Relaxed point defects in Sm2WN4 (Fddd)

Each is one defect in a periodic cell, named by the atoms that it adds and removes. Nearby atoms may have rearranged, and its site needn't be the most stable one. Unless it was free, the lattice is the bulk crystal's, which may come from another functional.

One N vacancy (N31Sm16W8, charge +3), loosely relaxed in r2SCAN:
55
Lattice="0 -10.4721 0 6.6104 -5.236 6.3706 -6.6104 -5.236 6.3706" pbc="T T T"
N -0.303 -7.948 0.661
Sm 0.774 -5.913 1.526
Sm 0.789 -1.928 1.548
W 0.779 -9.159 1.592
N -0.305 -10.359 2.541
N 1.844 -7.928 2.492
N -1.47 -2.718 2.477
N 1.385 -12.916 3.78
N -3.109 -10.514 3.832
N 3.451 -10.489 3.76
N 0.324 -5.174 3.751
Sm 2.593 -4.442 4.581
Sm -0.88 -13.571 4.716
W -4.162 -11.774 4.735
W 2.446 -11.718 4.726
Sm 2.424 -8.486 4.736
Sm -4.388 -8.591 4.773
Sm -4.112 -4.558 4.767
Sm -0.791 -9.899 4.873
W -0.157 -6.004 5.285
N 0.038 -7.84 5.373
N 3.574 -12.926 5.619
N -3.085 -12.941 5.696
N -5.282 -10.599 5.658
N 1.363 -10.591 5.743
N -1.801 -5.256 5.682
N 4.677 -5.332 5.748
N 1.3 -5.321 6.46
N -3.492 -7.934 6.83
N -4.782 -15.607 6.992
N 5.091 -10.375 6.96
N -0.369 -13.194 7.122
N -1.344 -10.374 7.077
N 2.922 -7.992 7.077
Sm 4.146 -12.439 7.748
W 0.72 -14.497 7.814
Sm -2.563 -16.38 7.9
W -2.499 -9.147 7.87
Sm 4.124 -16.433 8.016
Sm -2.548 -12.382 7.975
Sm 0.839 -11.273 8.002
W 4.041 -9.203 7.963
Sm 0.695 -7.385 8.064
N 2.023 -13.46 8.65
N -3.63 -10.334 8.75
N -0.207 -15.683 8.896
N 3.084 -10.486 8.936
N -1.523 -7.959 8.932
N 1.405 -18.281 10.189
N -1.973 -12.968 10.208
N 0.232 -10.644 10.216
Sm -0.96 -15.053 11.101
Sm -0.79 -19.05 11.157
W -0.886 -11.801 11.166
N 0.149 -13.07 12.08

One Sm vacancy (N32Sm15W8, charge -3), loosely relaxed in r2SCAN:
55
Lattice="0 -10.4721 0 6.6104 -5.236 6.3706 -6.6104 -5.236 6.3706" pbc="T T T"
N -0.266 -8.135 0.512
W 0.827 -9.194 1.581
Sm 0.824 -2.018 1.587
N -1.388 -2.737 2.442
N -0.233 -10.439 2.507
N 1.93 -8.146 2.65
N 3.567 -10.698 3.837
N -1.827 -7.763 3.762
N 1.37 -12.982 3.87
N -2.984 -10.59 3.87
N 0.208 -5.239 3.906
Sm -0.909 -13.771 4.748
Sm -0.752 -9.747 4.717
W -0.813 -6.51 4.744
W 2.479 -11.826 4.817
W -4.141 -11.749 4.798
Sm 2.593 -8.617 4.835
Sm -4.052 -8.539 4.801
Sm 2.343 -4.594 4.776
Sm -4.202 -4.516 4.822
N -5.166 -10.483 5.639
N 1.442 -10.557 5.738
N 0.273 -7.705 5.693
N 4.701 -5.468 5.718
N -1.968 -5.357 5.682
N 3.497 -13.083 5.767
N -3.131 -13.008 5.779
N 4.78 -10.27 6.714
N -1.439 -10.356 6.922
N -4.73 -15.678 7.024
N -0.205 -13.161 6.96
N 1.939 -15.57 7.081
N -3.573 -7.969 7.109
N 2.942 -7.872 7.118
Sm -2.507 -16.37 7.938
Sm 4.368 -12.325 7.869
W 4.025 -9.133 7.946
Sm 4.154 -16.375 7.982
W 0.823 -14.362 7.957
Sm -2.701 -12.322 8.042
Sm 0.831 -11.177 7.96
W -2.373 -9.128 7.971
Sm 0.826 -7.1 7.955
N -0.29 -15.571 8.829
N -1.287 -7.867 8.796
N 1.85 -13.173 8.965
N 3.087 -10.368 8.984
N -3.112 -10.269 9.209
N -1.846 -13.081 10.148
N 1.389 -18.175 10.207
N 0.208 -10.557 10.179
Sm -0.945 -19.095 11.076
Sm -0.692 -15.066 11.137
W -0.824 -11.829 11.101
N 0.282 -12.99 12.041

One Sm vacancy (N32Sm15W8, charge -2, atomic moments summing to 0.7 μB), loosely relaxed in r2SCAN:
55
Lattice="0 -10.4721 0 6.6104 -5.236 6.3706 -6.6104 -5.236 6.3706" pbc="T T T"
N -0.243 -8.127 0.522
W 0.826 -9.238 1.582
Sm 0.823 -2.063 1.586
N -0.247 -10.453 2.5
N -1.383 -2.754 2.451
N 1.903 -8.144 2.642
N 3.533 -10.646 3.801
N -1.818 -7.778 3.754
N 1.36 -12.963 3.881
N -2.993 -10.604 3.877
N 0.23 -5.254 3.906
Sm -0.76 -9.76 4.726
W -0.802 -6.523 4.737
Sm -0.902 -13.782 4.757
W -4.151 -11.76 4.806
W 2.481 -11.8 4.801
Sm -4.057 -8.548 4.79
Sm 2.359 -4.568 4.776
Sm -4.193 -4.529 4.813
Sm 2.578 -8.592 4.892
N -5.187 -10.497 5.639
N 3.519 -13.049 5.736
N 1.446 -10.546 5.744
N 0.28 -7.719 5.692
N -1.961 -5.374 5.673
N -3.137 -13.022 5.784
N 4.733 -5.417 5.752
N 4.782 -10.284 6.719
N -1.444 -10.371 6.922
N -4.717 -15.69 7.032
N -0.218 -13.153 6.975
N 1.936 -15.561 7.075
N -3.58 -7.987 7.102
N 2.945 -7.874 7.134
Sm -2.49 -16.385 7.93
Sm 4.28 -12.325 7.899
Sm 4.136 -16.388 7.986
W 0.822 -14.357 7.958
Sm -2.616 -12.325 8.01
Sm 0.831 -11.162 7.961
W -2.384 -9.142 7.966
W 4.034 -9.144 7.95
Sm 0.827 -7.096 7.956
N -0.288 -15.564 8.837
N -1.29 -7.872 8.779
N 1.862 -13.163 8.951
N 3.089 -10.381 8.982
N -3.111 -10.284 9.205
N 1.382 -18.188 10.21
N -1.867 -13.046 10.178
N 0.207 -10.544 10.175
Sm -0.926 -19.068 11.017
Sm -0.707 -15.039 11.138
W -0.826 -11.802 11.116
N 0.292 -12.972 12.032

One W vacancy (N32Sm16W7, charge -6), loosely relaxed in r2SCAN:
55
Lattice="0 -10.4721 0 6.6104 -5.236 6.3706 -6.6104 -5.236 6.3706" pbc="T T T"
N -0.491 -7.692 0.558
Sm 0.823 -6.21 1.597
Sm 0.813 -1.649 1.597
N -0.491 -10.632 2.632
N 2.135 -7.686 2.646
N -1.628 -2.804 2.608
N 1.431 -13.054 3.745
N 3.568 -10.665 3.789
N -1.921 -7.655 3.793
N 0.221 -5.267 3.754
N -3.143 -10.457 3.885
Sm -0.843 -9.742 4.603
Sm 2.505 -8.588 4.605
Sm -0.798 -13.697 4.718
W 2.47 -11.845 4.722
W -0.817 -6.48 4.725
Sm 2.45 -4.626 4.71
W -4.145 -11.719 4.832
Sm -4.166 -8.466 4.838
Sm -4.11 -4.508 4.953
N 3.472 -13.108 5.666
N 1.413 -10.663 5.685
N 0.237 -7.671 5.679
N -1.815 -5.216 5.677
N -3.043 -12.901 5.76
N -5.181 -10.511 5.81
N 4.692 -5.437 5.759
N -4.476 -15.887 6.91
N 4.957 -10.284 6.921
N -3.303 -8.042 6.925
N 1.87 -15.595 6.992
N -0.222 -13.198 7.001
N -1.258 -10.399 6.994
N 2.91 -7.923 7.003
Sm -2.504 -16.414 7.84
Sm 4.151 -12.389 7.838
W 0.823 -14.4 7.957
Sm 0.828 -11.183 7.965
W -2.268 -9.168 7.962
W 3.92 -9.161 7.959
Sm 0.823 -7.147 7.96
Sm 4.148 -16.404 8.082
Sm -2.502 -12.395 8.081
N -0.225 -15.603 8.912
N 1.872 -13.207 8.923
N 2.916 -10.392 8.93
N -1.264 -7.942 8.939
N -3.324 -10.293 8.981
N 1.405 -18.136 10.243
N -1.813 -13.113 10.247
N 0.243 -10.661 10.248
Sm -0.795 -15.106 11.198
W -0.815 -11.85 11.2
Sm -0.839 -19.059 11.329
N 0.219 -13.064 12.172

One W vacancy (N32Sm16W7, charge -5, atomic moments summing to 0.7 μB), loosely relaxed in r2SCAN:
55
Lattice="0 -10.4721 0 6.6104 -5.236 6.3706 -6.6104 -5.236 6.3706" pbc="T T T"
N -0.48 -7.724 0.612
Sm 0.826 -6.183 1.595
Sm 0.815 -1.671 1.598
N -0.483 -10.6 2.574
N 2.126 -7.72 2.583
N -1.582 -2.786 2.589
N 1.423 -13.028 3.771
N 3.577 -10.643 3.82
N -1.928 -7.677 3.821
N 0.23 -5.293 3.778
N -3.139 -10.482 3.861
Sm -0.844 -9.748 4.606
Sm 2.502 -8.578 4.606
Sm -0.801 -13.728 4.725
W 2.473 -11.826 4.744
W -0.819 -6.499 4.746
Sm 2.455 -4.598 4.718
W -4.143 -11.737 4.81
Sm -4.162 -8.494 4.833
Sm -4.11 -4.516 4.949
N 3.477 -13.082 5.692
N -3.034 -12.922 5.729
N 1.413 -10.633 5.692
N 0.237 -7.699 5.687
N 4.684 -5.414 5.732
N -1.821 -5.242 5.7
N -5.191 -10.536 5.784
N 5.007 -10.309 6.944
N -3.351 -8.023 6.944
N -4.485 -15.851 6.968
N 1.87 -15.597 6.991
N -0.22 -13.197 6.998
N -1.287 -10.388 6.988
N 2.937 -7.938 6.997
Sm -2.492 -16.41 7.891
Sm 4.135 -12.396 7.892
Sm 4.132 -16.402 8.032
W 0.823 -14.4 7.958
Sm -2.487 -12.398 8.029
Sm 0.828 -11.176 7.964
W -2.312 -9.169 7.962
W 3.963 -9.163 7.96
Sm 0.824 -7.153 7.961
N -0.224 -15.604 8.917
N 1.871 -13.204 8.926
N 2.944 -10.384 8.935
N -1.294 -7.952 8.943
N -3.369 -10.313 8.965
N 1.406 -18.166 10.236
N -1.821 -13.086 10.223
N 0.243 -10.632 10.24
Sm -0.8 -15.073 11.194
W -0.818 -11.831 11.178
Sm -0.84 -19.054 11.32
N 0.228 -13.036 12.148

One interstitial N atom (N33Sm16W8, charge +3), loosely relaxed in r2SCAN:
57
Lattice="0 -10.4721 0 6.6104 -5.236 6.3706 -6.6104 -5.236 6.3706" pbc="T T T"
N -0.253 -7.924 0.608
W 0.81 -9.135 1.535
Sm 0.825 -5.904 1.585
Sm 0.801 -1.893 1.584
N -0.301 -10.359 2.425
N 1.927 -7.918 2.429
N -1.419 -2.734 2.558
N -3.19 -10.531 3.695
N 1.374 -12.801 3.929
N 0.243 -5.459 3.924
N 3.504 -10.549 3.962
N -1.887 -7.714 3.959
Sm -1.063 -9.911 4.545
Sm 2.698 -8.354 4.546
W -4.141 -11.737 4.747
Sm -0.845 -13.818 4.794
Sm -4.203 -8.473 4.823
Sm -4.126 -4.511 4.757
Sm 2.471 -4.452 4.8
W 2.399 -11.669 4.93
W -0.771 -6.6 4.927
N -3.005 -12.952 5.605
N 4.629 -5.321 5.617
N 1.246 -10.165 5.7
N 0.39 -8.109 5.662
N 3.476 -12.893 5.753
N -5.147 -10.527 5.751
N -1.839 -5.381 5.766
N 0.817 -9.13 6.398
N -1.53 -10.298 6.918
N 3.148 -7.963 6.925
N -4.738 -15.574 6.968
N 1.809 -15.621 6.962
N -0.182 -13.112 6.96
N 5.221 -10.403 7.046
N -3.607 -7.859 7.061
Sm 4.092 -16.421 7.839
Sm -2.465 -12.322 7.83
W 0.807 -14.369 7.94
W 4.148 -9.165 7.944
W -2.531 -9.103 7.946
Sm -2.528 -16.336 8.028
Sm 4.154 -12.405 8.026
Sm 0.81 -11.128 8.13
Sm 0.814 -7.14 8.122
N -0.267 -15.569 8.895
N 1.881 -13.178 8.907
N 3.033 -10.372 8.86
N -3.572 -10.3 8.926
N -1.411 -7.9 8.863
N -1.788 -12.959 10.055
N 1.351 -18.2 10.263
N 0.275 -10.525 10.274
Sm -0.86 -18.986 11.129
W -0.838 -11.759 11.12
Sm -0.777 -15.023 11.191
N 0.164 -12.979 12.114

One interstitial N atom (N33Sm16W8, charge -3), loosely relaxed in r2SCAN:
57
Lattice="0 -10.4721 0 6.6104 -5.236 6.3706 -6.6104 -5.236 6.3706" pbc="T T T"
N -0.115 -7.911 0.545
W 0.851 -9.138 1.547
Sm 0.855 -5.894 1.603
Sm 0.804 -1.892 1.682
N -0.278 -10.314 2.46
N 1.887 -7.927 2.527
N -1.409 -2.737 2.556
N -1.971 -7.745 3.751
N 0.145 -5.278 3.778
N -2.995 -10.606 3.869
N 1.331 -12.925 3.962
N 3.517 -10.559 3.964
Sm -0.809 -9.726 4.725
W -0.904 -6.519 4.694
Sm -4.122 -4.593 4.737
Sm -0.864 -13.779 4.83
W -4.093 -11.806 4.76
Sm 2.501 -8.544 4.753
Sm -4.086 -8.583 4.906
W 2.398 -11.806 4.979
Sm 2.61 -4.422 4.978
N 3.94 -13.047 5.218
N 1.267 -10.357 5.623
N 0.217 -7.669 5.628
N -3.108 -13.057 5.73
N -5.166 -10.595 5.711
N -1.957 -5.378 5.724
N 4.759 -5.369 5.745
N 2.141 -12.608 6.822
N -1.605 -10.361 6.888
N -4.696 -15.607 7.019
N 5.233 -10.371 6.957
N 3.091 -7.984 7.014
N -0.465 -13.219 7.103
N 1.984 -15.591 7.197
N -3.656 -7.938 7.181
Sm 4.205 -12.446 7.706
Sm 0.838 -11.138 7.83
W 4.165 -9.194 7.948
Sm 0.838 -7.135 7.86
Sm 4.126 -16.441 7.975
W 0.745 -14.353 8.015
Sm -2.498 -12.394 7.98
W -2.507 -9.169 7.994
Sm -2.515 -16.409 8.055
N -0.357 -15.691 8.744
N -1.287 -7.991 8.759
N 3.127 -10.412 8.891
N -3.497 -10.357 9.041
N 1.296 -13.387 9.452
N 1.519 -18.207 10.079
N -1.874 -13.009 10.223
N 0.294 -10.62 10.222
Sm -0.68 -19.037 11.035
Sm -0.776 -15.012 11.028
W -0.784 -11.813 11.176
N 0.191 -12.991 12.234

One interstitial N atom (N33Sm16W8, charge +2, atomic moments summing to 0.7 μB), loosely relaxed in r2SCAN:
57
Lattice="0 -10.4721 0 6.6104 -5.236 6.3706 -6.6104 -5.236 6.3706" pbc="T T T"
N -0.257 -7.921 0.606
W 0.81 -9.132 1.527
Sm 0.82 -5.897 1.604
Sm 0.807 -1.896 1.604
N -0.284 -10.358 2.435
N 1.907 -7.911 2.439
N -1.423 -2.721 2.573
N -3.175 -10.542 3.717
N 1.361 -12.829 3.929
N 3.507 -10.542 3.908
N -1.883 -7.723 3.904
N 0.259 -5.435 3.929
Sm -1.027 -9.889 4.579
Sm 2.652 -8.378 4.58
Sm -0.84 -13.832 4.796
W -4.141 -11.75 4.756
Sm -4.194 -8.492 4.821
Sm -4.125 -4.521 4.75
Sm 2.465 -4.436 4.798
W 2.392 -11.645 4.898
W -0.767 -6.623 4.897
N -3.027 -12.977 5.624
N 4.653 -5.291 5.628
N -5.159 -10.54 5.749
N 1.299 -10.19 5.686
N 0.329 -8.079 5.675
N 3.47 -12.86 5.755
N -1.847 -5.411 5.757
N 0.817 -9.134 6.449
N -1.577 -10.341 6.901
N 3.199 -7.922 6.905
N -4.733 -15.575 6.969
N 1.838 -15.597 6.982
N -0.213 -13.141 6.984
N 5.236 -10.383 7.054
N -3.614 -7.88 7.064
Sm -2.487 -12.347 7.85
Sm 4.114 -16.393 7.851
W -2.536 -9.127 7.939
W 4.157 -9.141 7.938
Sm -2.503 -16.366 8.016
W 0.811 -14.37 7.96
Sm 4.131 -12.373 8.015
Sm 0.779 -11.118 8.09
Sm 0.849 -7.154 8.087
N 3.008 -10.337 8.831
N -1.385 -7.933 8.834
N -0.249 -15.584 8.915
N 1.873 -13.162 8.92
N -3.564 -10.315 8.943
N -1.808 -12.955 10.084
N 1.36 -18.208 10.25
N 0.265 -10.523 10.253
Sm -0.858 -18.976 11.122
W -0.841 -11.749 11.126
Sm -0.792 -15.008 11.188
N 0.175 -12.963 12.116

One interstitial N atom (N33Sm16W8, charge -2, atomic moments summing to 0.8 μB), loosely relaxed in r2SCAN:
57
Lattice="0 -10.4721 0 6.6104 -5.236 6.3706 -6.6104 -5.236 6.3706" pbc="T T T"
N -0.144 -7.897 0.571
W 0.838 -9.126 1.556
Sm 0.869 -5.875 1.627
Sm 0.798 -1.885 1.623
N -0.277 -10.307 2.477
N 1.888 -7.917 2.526
N -1.43 -2.731 2.558
N -1.945 -7.733 3.775
N 0.185 -5.274 3.825
N 1.362 -12.904 3.868
N -3.015 -10.601 3.869
N 3.514 -10.543 3.93
Sm -0.828 -9.735 4.749
W -0.881 -6.518 4.727
Sm -4.115 -4.594 4.734
Sm -0.852 -13.769 4.812
W -4.102 -11.808 4.772
Sm 2.48 -8.523 4.757
W 2.38 -11.759 4.898
Sm -4.094 -8.581 4.878
Sm 2.563 -4.421 4.996
N 3.914 -12.964 5.339
N 1.271 -10.394 5.643
N -3.091 -13.046 5.73
N -5.167 -10.595 5.723
N 0.212 -7.697 5.662
N -1.946 -5.363 5.728
N 4.748 -5.349 5.739
N 2.215 -12.786 6.665
N -4.724 -15.594 7.002
N -1.53 -10.363 6.963
N 5.237 -10.355 6.978
N 3.082 -7.984 7.007
N -0.416 -13.22 7.089
N -3.631 -7.945 7.143
N 1.949 -15.656 7.174
Sm 4.218 -12.414 7.773
Sm 0.851 -11.222 7.849
W 4.149 -9.188 7.949
Sm 0.821 -7.172 7.898
Sm -2.518 -16.402 8.034
Sm 4.114 -16.435 7.98
W 0.754 -14.394 8.002
Sm -2.491 -12.391 7.979
W -2.505 -9.164 8.01
N -0.352 -15.687 8.784
N -1.349 -7.962 8.839
N 3.103 -10.433 8.865
N -3.513 -10.347 9.038
N 1.419 -13.339 9.332
N 1.494 -18.231 10.12
N -1.884 -13.005 10.213
N 0.272 -10.612 10.186
Sm -0.695 -19.044 11.06
Sm -0.797 -15.014 11.059
W -0.804 -11.8 11.154
N 0.199 -12.988 12.173

One interstitial Sm atom (N32Sm17W8, charge +3), loosely relaxed in r2SCAN:
57
Lattice="0 -10.4721 0 6.6104 -5.236 6.3706 -6.6104 -5.236 6.3706" pbc="T T T"
N -0.317 -8.107 0.744
Sm 0.793 -5.988 1.417
Sm 1.157 -2.056 1.531
W 0.883 -9.225 1.667
Sm -1.82 -11.56 1.836
N 1.914 -7.942 2.526
N -1.251 -3.009 2.601
N 0.027 -10.5 2.736
N -3.28 -10.626 3.343
N 0.166 -5.444 3.684
N 1.493 -13.01 3.861
N 3.55 -10.575 3.904
N -1.924 -7.79 3.921
Sm 2.334 -4.637 4.361
W -4.152 -11.787 4.576
Sm -4.18 -8.542 4.653
Sm 2.52 -8.517 4.785
W -0.811 -6.56 4.801
Sm -4.101 -4.539 4.819
Sm -0.765 -13.808 4.878
W 2.499 -11.771 4.852
Sm -0.723 -9.75 4.878
N -3.014 -12.915 5.527
N -5.149 -10.573 5.586
N 0.309 -7.752 5.722
N 4.559 -5.389 5.743
N 1.428 -10.565 5.772
N -1.808 -5.302 5.759
N 3.561 -12.953 5.866
N 1.37 -15.338 6.658
N -3.411 -7.875 6.821
N -4.653 -15.616 7.043
N 5.18 -10.393 6.984
N -1.373 -10.34 7.004
N -0.503 -13.018 7.128
N 3.169 -7.89 7.062
Sm 3.383 -14.642 7.301
W -2.464 -9.105 7.845
W 0.504 -14.305 7.945
Sm -2.604 -12.337 7.872
Sm 0.898 -7.09 7.94
Sm -2.432 -16.345 7.998
Sm 0.779 -11.099 8.012
W 4.126 -9.205 7.958
Sm 4.276 -12.155 8.164
N -3.705 -10.29 8.604
N 1.876 -13.257 8.706
N 3.033 -10.356 8.925
N -1.478 -7.959 8.928
N -0.296 -15.651 8.951
N -1.866 -12.953 10.129
N 1.334 -18.285 10.196
N 0.23 -10.585 10.304
Sm -0.808 -19.004 11.121
Sm -0.857 -15.018 11.143
W -0.879 -11.791 11.183
N 0.162 -12.996 12.166

One interstitial W atom (N32Sm16W9, charge +6), loosely relaxed in r2SCAN:
57
Lattice="0 -10.4721 0 6.6104 -5.236 6.3706 -6.6104 -5.236 6.3706" pbc="T T T"
N -0.964 -8.681 0.994
Sm 0.647 -6.024 1.488
Sm 0.988 -2.139 1.584
W 0.715 -9.404 1.714
N 1.711 -7.999 2.433
N -1.275 -2.867 2.49
N 0.031 -10.645 2.873
N 0.022 -5.298 3.656
N 3.474 -10.565 3.764
N 1.433 -13.017 3.9
N -2.987 -10.637 3.938
N -2.02 -7.703 4.029
Sm 2.093 -4.694 4.359
Sm 2.486 -8.48 4.722
Sm -0.923 -13.665 4.82
W -4.133 -11.875 4.759
W 2.427 -11.699 4.752
Sm -4.199 -8.661 4.827
W -0.865 -6.463 4.807
Sm -4.073 -4.667 4.833
Sm -0.805 -9.668 4.892
N 4.543 -5.312 5.478
N -3.149 -13.1 5.74
N 3.655 -12.881 5.682
N -5.328 -10.764 5.659
N 1.431 -10.493 5.721
N 0.359 -7.57 5.681
N -1.829 -5.219 5.789
W 4.001 -14.437 6.544
N -3.448 -7.925 6.923
N 3.228 -7.823 6.929
N -4.866 -15.723 7.019
N -0.185 -13.108 7.036
N 5.106 -10.491 6.966
N -1.49 -10.415 6.979
N 2.332 -15.232 7.118
Sm -2.594 -12.415 7.907
W -2.5 -9.167 7.895
W 4.155 -9.148 7.863
Sm 1.067 -7.05 7.858
Sm -2.373 -16.396 7.95
W 0.89 -14.225 8.015
Sm 0.698 -11.009 7.952
Sm 4.487 -16.587 8.36
Sm 3.893 -12.162 8.394
N -3.74 -10.354 8.694
N -0.084 -15.569 8.842
N -1.319 -7.976 8.772
N 2.98 -10.173 8.875
N 1.76 -12.997 9.078
N 1.531 -18.303 10.057
N -1.842 -13.002 10.093
N 0.232 -10.613 10.256
Sm -0.546 -18.941 10.77
Sm -0.863 -15.085 11.112
W -0.829 -11.869 11.108
N 0.173 -13.067 12.088

One interstitial W atom (N32Sm16W9, charge +5, atomic moments summing to 0.8 μB), loosely relaxed in r2SCAN:
57
Lattice="0 -10.4721 0 6.6104 -5.236 6.3706 -6.6104 -5.236 6.3706" pbc="T T T"
N -0.787 -8.45 0.761
Sm 0.646 -6.071 1.436
W 0.705 -9.357 1.632
Sm 0.945 -2.113 1.565
N 1.728 -8.017 2.424
N -1.319 -2.851 2.512
N -0.075 -10.584 2.76
N 0.002 -5.335 3.632
N 3.493 -10.575 3.794
N 1.442 -13.04 3.869
N -3.012 -10.631 3.929
N -2.028 -7.714 4.106
Sm 2.091 -4.73 4.34
Sm 2.476 -8.498 4.71
Sm -0.907 -13.667 4.828
W -4.13 -11.884 4.752
W 2.398 -11.7 4.75
Sm -4.215 -8.668 4.823
W -0.855 -6.471 4.838
Sm -4.054 -4.673 4.832
Sm -0.824 -9.686 4.864
N -5.333 -10.777 5.639
N -3.129 -13.091 5.744
N 1.365 -10.49 5.66
N 0.372 -7.58 5.689
N 4.696 -5.375 5.697
N -1.797 -5.208 5.823
N 3.52 -12.767 5.872
W 3.95 -14.394 6.572
N -3.475 -7.94 6.945
N 3.172 -7.864 6.942
N -4.823 -15.728 7.015
N 2.26 -15.276 6.99
N -0.184 -13.093 7.047
N -1.445 -10.379 7
N 5.125 -10.449 6.968
Sm -2.546 -12.408 7.924
Sm 0.765 -11.021 7.946
W -2.497 -9.165 7.918
W 4.134 -9.155 7.876
Sm 1.023 -7.049 7.867
Sm -2.432 -16.403 7.959
W 0.913 -14.233 7.982
Sm 4.423 -16.595 8.318
Sm 4.012 -12.178 8.427
N -3.709 -10.396 8.693
N -0.066 -15.547 8.846
N -1.382 -7.956 8.847
N 2.984 -10.216 8.881
N 1.839 -13.031 9.03
N 1.541 -18.327 10.055
N -1.903 -12.987 10.152
N 0.236 -10.632 10.232
Sm -0.519 -18.976 10.835
Sm -0.881 -15.083 11.098
W -0.814 -11.869 11.132
N 0.206 -13.099 12.061

N in place of one Sm atom (N33Sm15W8, charge -2), loosely relaxed in r2SCAN:
56
Lattice="0 -10.4721 0 6.6104 -5.236 6.3706 -6.6104 -5.236 6.3706" pbc="T T T"
N -0.352 -7.939 0.853
Sm 0.84 -2.057 1.622
W 0.994 -9.255 1.677
N -0.196 -10.403 2.525
N -1.406 -2.683 2.498
N 2.06 -8.198 2.686
N -1.858 -7.741 3.779
N 0.185 -5.219 3.847
N 1.357 -12.986 3.925
N 3.615 -10.743 3.88
N -2.977 -10.53 3.911
Sm -0.753 -9.713 4.727
W -0.804 -6.486 4.727
Sm -0.928 -13.739 4.782
W -4.143 -11.721 4.789
Sm -4.082 -8.511 4.826
Sm 2.314 -4.599 4.778
W 2.484 -11.832 4.858
Sm 2.626 -8.622 4.927
Sm -4.264 -4.476 4.904
N 0.335 -7.674 5.63
N -5.203 -10.49 5.651
N -1.92 -5.332 5.701
N 3.506 -13.079 5.796
N -3.177 -12.998 5.807
N 1.463 -10.55 5.789
N 4.741 -5.368 5.804
N -6.179 -13.58 6.297
N 4.737 -10.229 6.797
N -1.48 -10.383 6.879
N -0.302 -13.104 7.047
N -4.611 -15.8 7.135
N 1.905 -15.47 7.086
N -3.604 -7.999 7.106
N 2.959 -7.796 7.134
W -2.376 -9.132 7.924
Sm 0.852 -7.012 7.903
Sm -2.466 -16.369 7.955
Sm 4.143 -16.328 8.024
W 0.792 -14.287 7.997
Sm -2.589 -12.329 8.041
Sm 4.034 -12.241 8.029
Sm 0.745 -11.079 7.986
W 4 -9.066 8.006
N -1.228 -7.87 8.659
N -0.268 -15.507 8.898
N 1.836 -13.068 8.97
N 3.018 -10.288 9.035
N -2.993 -10.202 9.278
N 1.441 -18.095 10.108
N -1.861 -13.02 10.239
N 0.171 -10.489 10.209
Sm -1.071 -19.041 10.856
Sm -0.721 -15.017 11.201
W -0.832 -11.764 11.167
N 0.291 -12.937 12.07

N in place of one Sm atom (N33Sm15W8, charge -4), loosely relaxed in r2SCAN:
56
Lattice="0 -10.4721 0 6.6104 -5.236 6.3706 -6.6104 -5.236 6.3706" pbc="T T T"
N -0.057 -8.135 0.407
W 0.924 -9.221 1.538
Sm 0.831 -2.024 1.589
N -1.388 -2.687 2.415
N -0.19 -10.406 2.475
N 2.012 -8.177 2.615
N -0.408 -5.657 2.935
N 3.588 -10.673 3.786
N -1.95 -7.919 3.779
N 1.438 -12.955 3.884
N -2.938 -10.657 3.92
N 0.504 -5.279 3.988
Sm -0.851 -13.841 4.645
W -0.844 -6.609 4.634
Sm -0.737 -9.819 4.725
W -4.135 -11.798 4.789
W 2.549 -11.792 4.829
Sm -4.053 -8.59 4.826
Sm 2.617 -8.609 4.844
Sm -4.196 -4.548 4.75
Sm 2.47 -4.516 4.917
N -5.218 -10.528 5.572
N 0.284 -7.784 5.591
N -1.962 -5.457 5.578
N 1.486 -10.542 5.743
N 4.737 -5.402 5.728
N -3.14 -13.066 5.785
N 3.63 -12.983 5.8
N 4.729 -10.076 6.543
N -0.06 -13.18 6.768
N -4.678 -15.738 6.985
N -1.423 -10.394 6.952
N -3.593 -8.034 7.124
N 2.946 -7.788 7.09
N 2.023 -15.545 7.202
Sm -2.533 -16.417 7.881
W 0.756 -14.376 7.933
Sm 4.862 -12.107 7.932
W 4.012 -9.072 7.889
Sm 0.818 -7.106 7.875
Sm 4.182 -16.322 8.01
Sm 0.873 -11.205 7.967
W -2.361 -9.157 7.99
Sm -2.72 -12.319 8.057
N -0.427 -15.611 8.655
N -1.268 -7.875 8.766
N 3.029 -10.345 8.87
N 1.44 -13.25 9.212
N -3.092 -10.259 9.257
N 1.448 -18.184 10.105
N -1.829 -13.019 10.13
N 0.234 -10.512 10.178
Sm -0.901 -19.045 11.043
Sm -0.685 -14.994 10.98
W -0.802 -11.779 11.104
N 0.266 -12.938 12.068

N in place of one Sm atom (N33Sm15W8, charge -1, atomic moments summing to 0.7 μB), loosely relaxed in r2SCAN:
56
Lattice="0 -10.4721 0 6.6104 -5.236 6.3706 -6.6104 -5.236 6.3706" pbc="T T T"
N -0.334 -7.774 0.803
Sm 0.832 -2.104 1.644
W 0.979 -9.284 1.666
N -0.196 -10.407 2.522
N -1.404 -2.691 2.518
N 2.008 -8.221 2.69
N -1.845 -7.753 3.759
N 0.194 -5.23 3.825
N 3.602 -10.752 3.864
N -2.974 -10.55 3.919
N 1.351 -12.995 3.958
Sm -0.734 -9.716 4.734
W -0.797 -6.488 4.71
Sm -0.93 -13.758 4.804
W -4.147 -11.726 4.796
Sm -4.07 -8.527 4.829
Sm 2.31 -4.613 4.785
Sm -4.259 -4.486 4.839
W 2.5 -11.841 4.87
Sm 2.621 -8.629 4.932
N 0.349 -7.67 5.618
N -5.201 -10.505 5.677
N -1.932 -5.353 5.689
N 3.564 -13.076 5.791
N -3.205 -13.022 5.816
N 1.476 -10.563 5.805
N 4.783 -5.355 5.825
N -6.187 -13.409 6.321
N 4.747 -10.225 6.797
N -1.512 -10.401 6.853
N -4.621 -15.764 7.141
N 1.909 -15.459 7.095
N -0.331 -13.115 7.069
N -3.613 -7.985 7.11
N 2.981 -7.789 7.123
W -2.383 -9.137 7.904
Sm 0.874 -7.019 7.896
Sm -2.44 -16.377 7.954
Sm 4.144 -16.328 8.02
W 0.782 -14.291 8.009
Sm -2.598 -12.329 8.04
Sm 0.711 -11.085 7.983
W 4.009 -9.063 8.001
Sm 3.984 -12.221 8.058
N -1.208 -7.89 8.615
N -0.267 -15.528 8.901
N 1.817 -13.067 8.986
N 2.996 -10.281 9.014
N -2.97 -10.177 9.296
N 1.416 -18.105 10.126
N 0.191 -10.497 10.222
N -1.873 -13.007 10.255
Sm -1.075 -19.068 10.794
Sm -0.715 -15.024 11.201
W -0.817 -11.772 11.182
N 0.307 -12.946 12.079
